Relaxed structures: P63/mmc Tb(0001) on Imma Zn2SnO4(101) [spinel (111)]

6 cells of Tb(0001) on 2 of Zn2SnO4(101), with [1-100] along [1-1-1]; the film is strained by −1.0% and −3.5% in the plane and +1.8% along its normal. The learned potential PET-MAD placed the film on the substrate, for up to three pairs of terminations. DFT then relaxed up to 6 Å on each side of the interface, with the rest of the substrate held and the rest of the film rigid, and the same atoms of each slab alone.

The interface (O80Sn20Tb30Zn40), relaxed in r2SCAN+rVV10:
170
Lattice="-2.939 5.3651 0 -9.2958 -5.3651 0 0 0 51.2" pbc="T T F"
Zn -8.636 -0.339 6.811
Zn -8.955 -3.844 7.646
Zn -5.716 1.658 7.622
O -8.888 -1.935 7.728
O -10.181 0.592 7.703
O -7.394 0.719 7.693
O -4.175 0.649 7.832
O -5.74 3.475 7.814
O -1.223 0.619 7.868
O -2.545 3.327 7.903
O -5.854 -1.99 7.964
Zn -4.16 4.213 8.789
Sn -4.255 -1.083 8.904
Sn -2.668 1.545 8.908
Sn -10.418 -1.152 9.001
Sn -8.783 1.63 8.983
Zn -7.268 -1.124 9.15
O -8.858 -0.188 10.04
O -10.462 -2.86 10.15
O -2.789 -0.178 10.111
O -7.302 2.487 10.137
O -4.04 2.52 10.123
O -7.276 -2.903 10.167
O -11.836 -0.321 10.16
O -5.735 -0.325 10.179
Zn -8.883 -3.858 10.788
Zn -5.608 1.558 10.757
Zn -5.777 -1.985 11.441
Zn -2.704 3.379 11.403
Zn -8.966 -0.125 12.13
Zn -2.848 -0.125 12.13
O -8.915 -3.779 12.749
O -10.571 -1.108 12.738
O -7.317 -1.101 12.742
O -4.454 -1.108 12.738
O -5.736 1.586 12.749
O -8.874 1.756 12.738
O -2.757 1.756 12.738
O -4.139 4.264 12.742
Zn -10.49 -2.845 13.897
Sn -7.432 -2.845 13.897
Sn -11.96 -0.163 13.897
Sn -5.843 -0.163 13.897
Zn -7.312 2.52 13.897
Sn -4.253 2.52 13.897
O -5.949 -1.912 15.044
O -2.77 3.453 15.044
O -8.928 -2.082 15.055
O -10.485 0.775 15.051
O -7.231 0.782 15.055
O -4.368 0.775 15.051
O -1.114 0.782 15.055
O -5.75 3.283 15.055
Zn -8.837 -0.201 15.664
Zn -2.72 -0.201 15.664
Zn -9.027 -3.712 16.358
Zn -5.848 1.653 16.358
Zn -6.038 -1.859 17.053
Zn -2.86 3.506 17.053
O -10.508 -2.835 17.666
O -7.644 -2.842 17.661
O -8.927 -0.148 17.672
O -2.809 -0.148 17.672
O -12.065 0.022 17.661
O -5.947 0.022 17.661
O -7.329 2.53 17.666
O -4.466 2.523 17.661
Sn -9.033 -1.897 18.82
Zn -10.502 0.786 18.82
Sn -7.444 0.786 18.82
Zn -4.385 0.786 18.82
Sn -1.326 0.786 18.82
Sn -5.854 3.468 18.82
O -9.139 -3.646 19.968
O -10.421 -0.952 19.979
O -7.558 -0.959 19.974
O -4.304 -0.952 19.979
O -8.94 1.549 19.979
O -2.822 1.549 19.979
O -5.96 1.719 19.968
O -4.379 4.406 19.974
Zn -5.91 -1.935 20.587
Zn -2.731 3.43 20.587
Zn -9.039 -0.081 21.282
Zn -2.921 -0.081 21.282
Zn -9.229 -3.593 21.976
Zn -6.05 1.772 21.976
O -5.999 -1.882 22.595
O -9.137 -1.712 22.584
O -3.02 -1.712 22.584
O -10.52 0.796 22.589
O -7.656 0.789 22.584
O -4.402 0.796 22.589
O -1.538 0.789 22.584
O -2.821 3.483 22.595
Sn -10.634 -0.949 23.743
Zn -7.575 -0.949 23.743
Sn -4.516 -0.949 23.743
Sn -9.044 1.734 23.743
Sn -2.927 1.734 23.743
Zn -4.397 4.417 23.743
O -10.748 -2.693 24.897
O -7.494 -2.686 24.902
O -12.13 -0.185 24.902
O -6.013 -0.185 24.902
O -9.151 -0.015 24.891
O -3.033 -0.015 24.891
O -7.57 2.672 24.897
O -4.316 2.679 24.902
Zn -5.918 1.699 25.398
Zn -9.098 -3.672 25.491
Zn -6.195 -1.809 26.179
Zn -2.953 3.601 26.195
Zn -9.23 0.038 26.884
Zn -3.042 0.002 26.882
O -4.728 -0.948 27.419
O -5.935 1.765 27.393
O -2.981 1.903 27.45
O -6.225 -3.439 27.543
O -9.104 -3.705 27.605
O -10.776 -0.967 27.63
O -7.643 -0.98 27.565
O -4.304 4.442 27.569
Zn -10.687 -2.804 28.433
Zn -7.464 2.704 28.362
Sn -6.083 0.048 28.551
Sn -4.469 2.648 28.635
Sn -7.69 -2.759 28.778
Sn -12.151 -0.056 28.854
O -7.425 1.156 29.648
O -4.614 0.906 29.702
O -5.997 3.483 29.661
O -6.543 -1.477 29.889
O -1.39 0.915 29.872
O -2.996 3.516 29.89
O -10.593 0.83 30.055
O -9.225 -2.2 30.174
Zn -3.114 -0.125 30.586
Tb -8.571 -0.204 30.833
Zn -6.401 2.212 31.179
Tb -1.823 2.45 31.443
Zn -5.83 -1.998 31.631
Tb -8.064 -3.931 32.341
Tb -4.752 0.371 33.024
Tb -4.821 4.058 33.013
Tb -7.74 2.136 33.73
Tb -9.608 -1.101 34.764
Tb -0.469 0.516 35.506
Tb -3.387 2.309 35.517
Tb -6.918 -3.171 35.978
Tb -3.438 -1.293 35.988
Tb -6.474 0.292 35.959
Tb -7.539 -1.346 38.566
Tb -10.558 0.443 38.566
Tb -4.44 0.443 38.566
Tb -7.459 2.231 38.566
Tb -1.342 2.231 38.566
Tb -4.36 4.02 38.566
Tb -6.575 -3.162 41.478
Tb -9.593 -1.374 41.478
Tb -3.476 -1.374 41.478
Tb -6.495 0.414 41.478
Tb -0.377 0.414 41.478
Tb -3.396 2.203 41.478
Tb -7.536 -1.352 44.259
Tb -10.555 0.436 44.259
Tb -4.437 0.436 44.259
Tb -7.456 2.225 44.259
Tb -1.339 2.225 44.259
Tb -4.357 4.013 44.259

The strained slab of P63/mmc Tb(0001) alone (Tb30), relaxed in r2SCAN+rVV10:
30
Lattice="-2.939 5.3651 0 -9.2958 -5.3651 0 0 0 25.6" pbc="T T F"
Tb -7.557 -1.304 7.103
Tb -10.573 0.486 7.111
Tb -4.458 0.487 7.104
Tb -7.477 2.275 7.11
Tb -1.359 2.276 7.108
Tb -4.378 4.064 7.107
Tb -6.597 -3.108 9.896
Tb -9.614 -1.322 9.896
Tb -3.497 -1.322 9.893
Tb -6.519 0.466 9.889
Tb -0.398 0.463 9.894
Tb -3.418 2.252 9.89
Tb -7.564 -1.3 12.804
Tb -10.582 0.488 12.804
Tb -4.465 0.488 12.804
Tb -7.484 2.276 12.804
Tb -1.366 2.276 12.804
Tb -4.385 4.065 12.804
Tb -6.599 -3.117 15.716
Tb -9.618 -1.329 15.716
Tb -3.501 -1.329 15.716
Tb -6.52 0.459 15.716
Tb -0.402 0.459 15.716
Tb -3.421 2.248 15.716
Tb -7.561 -1.307 18.497
Tb -10.579 0.481 18.497
Tb -4.462 0.481 18.497
Tb -7.481 2.27 18.497
Tb -1.363 2.27 18.497
Tb -4.382 4.058 18.497
